Relaxed surfaces of SbCsLa2Te2 (P-3m1)

Miller indices refer to the conventional cell with roughly a = 4.7 Å, c = 12.7 Å. A slab's termination, or an adsorbate's site, needn't be the most stable one. Unless it was free, the lattice is the bulk crystal's, which may come from another functional.

A (0001) slab (2 Cs, 4 La, 2 Sb and 4 Te atoms), relaxed in r2SCAN+rVV10:
12
Lattice="4.6802 0 0 0 8.1063 0 0 0 29.0451" pbc="T T F"
Cs 0 0.001 8.545
Te 0 2.718 10.862
Te 2.34 6.739 10.87
La 2.34 1.379 12.627
La 0 5.376 12.643
Sb 2.34 4.059 14.529
Sb 0 8.101 14.516
La 0 2.674 16.418
La 2.34 6.784 16.402
Te 2.34 1.335 18.183
Te 0 5.421 18.175
Cs 2.34 4.052 20.5

A (0001) slab (1 Cs, 2 La, 1 Sb and 2 Te atoms), relaxed in r2SCAN+rVV10 with the first 2 atoms held:
6
Lattice="4.6802 0 0 -2.3401 4.0532 0 0 0 26.3646" pbc="T T F"
Sb 0 0 11.842
La 0 2.702 13.729
Te 0 2.702 8.252
La 2.34 1.351 9.824
Te 2.34 1.351 15.639
Cs 0 0 17.996

A (01-12) slab (5 Cs, 10 La, 5 Sb and 10 Te atoms), relaxed in r2SCAN+rVV10:
30
Lattice="4.6802 0 0 0 15.0372 0 0 0 30.6493" pbc="T T F"
Te 2.34 8.362 8.107
Cs 0 5.261 8.208
La 0 10.454 8.556
Sb 2.34 12.797 8.591
Te 2.34 2.206 8.746
La 0 15.018 8.826
Te 0 10.454 11.701
Cs 2.34 7.456 11.803
La 2.34 12.672 11.875
La 2.34 2.297 11.998
Sb 0 15.004 11.997
Te 0 4.495 12.118
Te 2.34 12.698 15.099
Sb 2.34 2.185 15.325
Cs 0 9.704 15.325
La 0 14.908 15.285
La 0 4.499 15.364
Te 2.34 6.709 15.551
Te 0 14.912 18.531
La 2.34 2.073 18.651
Sb 0 4.403 18.652
La 2.34 6.735 18.774
Cs 2.34 11.951 18.846
Te 0 8.953 18.948
La 0 4.389 21.823
Te 2.34 2.164 21.903
Sb 2.34 6.61 22.059
La 0 8.953 22.093
Cs 0 14.146 22.441
Te 2.34 11.045 22.542

A (01-13) slab (10 Cs, 20 La, 10 Sb and 20 Te atoms), relaxed in r2SCAN+rVV10:
60
Lattice="9.3603 0 0 -2.3401 17.5573 0 0 0 30.9989" pbc="T T F"
Cs 0.001 4.035 8.075
Te 2.345 1.462 9.088
Te 7.015 1.464 9.087
La 2.341 16.904 9.598
La 7.019 16.894 9.615
Sb 0.004 14.68 9.824
Sb 4.676 14.678 9.824
Te -0.001 10.255 10.097
Te 4.681 10.284 10.112
La 2.336 12.416 10.24
La 7.025 12.416 10.235
Cs 2.388 7.366 10.927
Cs 6.972 7.366 10.928
Te 0 4.478 11.851
Te 4.68 4.455 11.898
La 2.352 2.273 12.217
La 7.008 2.273 12.217
Sb 2.34 17.539 12.707
Sb 7.02 17.544 12.71
La -0.001 15.236 13.068
La 4.681 15.235 13.066
Te 2.339 13.027 13.33
Te 7.022 13.025 13.325
Cs 0.001 10.11 13.912
Cs 4.679 10.117 13.924
Te 2.337 7.268 14.772
Te 7.024 7.269 14.772
La 0 5.075 15.057
La 4.68 5.072 15.058
Sb 2.34 2.807 15.499
Sb 7.02 2.807 15.499
La 0 0.542 15.941
La 4.68 0.539 15.942
Te 0.003 15.903 16.227
Te 4.677 15.903 16.227
Cs 2.339 13.061 17.087
Cs 7.021 13.054 17.075
Te 0.001 10.144 17.669
Te 4.679 10.146 17.674
La 2.341 7.935 17.931
La 7.019 7.937 17.932
Sb 0 5.632 18.292
Sb 4.681 5.627 18.289
La 2.328 3.342 18.782
La 7.032 3.341 18.782
Te 4.68 1.136 19.148
Te 0 1.159 19.101
Cs -0.048 15.805 20.072
Cs 4.728 15.805 20.071
La 0.004 10.755 20.759
La 4.676 10.755 20.764
Te 2.341 12.916 20.902
Te 7.02 12.888 20.887
Sb 2.336 8.491 21.175
Sb 7.024 8.493 21.175
La -0.001 6.267 21.401
La 4.681 6.278 21.384
Te 2.335 4.152 21.911
Te 7.026 4.15 21.912
Cs 4.679 1.579 22.924

A (01-11) slab (8 Cs, 16 La, 8 Sb and 16 Te atoms), relaxed in r2SCAN+rVV10:
48
Lattice="9.3603 0 0 -2.3401 13.2979 0 0 0 31.8212" pbc="T T F"
Cs -0.002 6.409 7.818
Te 7.036 9.175 8.545
Te 2.324 9.17 8.551
La 0 11.003 9.578
La 4.68 10.975 9.555
Sb 2.346 13.236 10.223
Sb 7.014 13.24 10.228
La 2.346 1.988 10.997
La 7.014 1.985 11.012
Te 0 4.21 11.356
Te 4.68 4.147 11.461
Cs 2.403 7.173 11.793
Cs 6.956 7.174 11.789
Te 0.001 10.129 12.609
Te 4.679 10.152 12.601
La 7.023 12.237 13.349
La 2.337 12.236 13.351
Sb 2.335 1.187 14.055
Sb 7.025 1.178 14.077
La 4.681 3.447 14.62
La -0.001 3.462 14.595
Te 2.337 5.539 15.325
Te 7.023 5.542 15.322
Cs 0 8.5 15.912
Cs 4.68 8.504 15.909
Te 2.343 11.465 16.496
Te 7.018 11.462 16.499
La 7.022 0.244 17.226
La 2.339 0.259 17.201
Sb -0.005 2.528 17.744
Sb 4.686 2.519 17.766
La 2.343 4.768 18.47
La 7.018 4.767 18.472
Te 0.001 6.852 19.22
Te 4.679 6.875 19.212
Cs 2.277 9.831 20.028
Cs 7.084 9.83 20.032
Te 0 12.857 20.36
Te 4.68 12.794 20.466
La 0.006 1.721 20.809
La 4.674 1.718 20.825
Sb 2.334 3.768 21.598
Sb 7.026 3.764 21.593
La 4.68 6.001 22.243
La 0 6.029 22.266
Te 2.357 7.834 23.271
Te 7.004 7.829 23.276
Cs 4.682 10.595 24.004
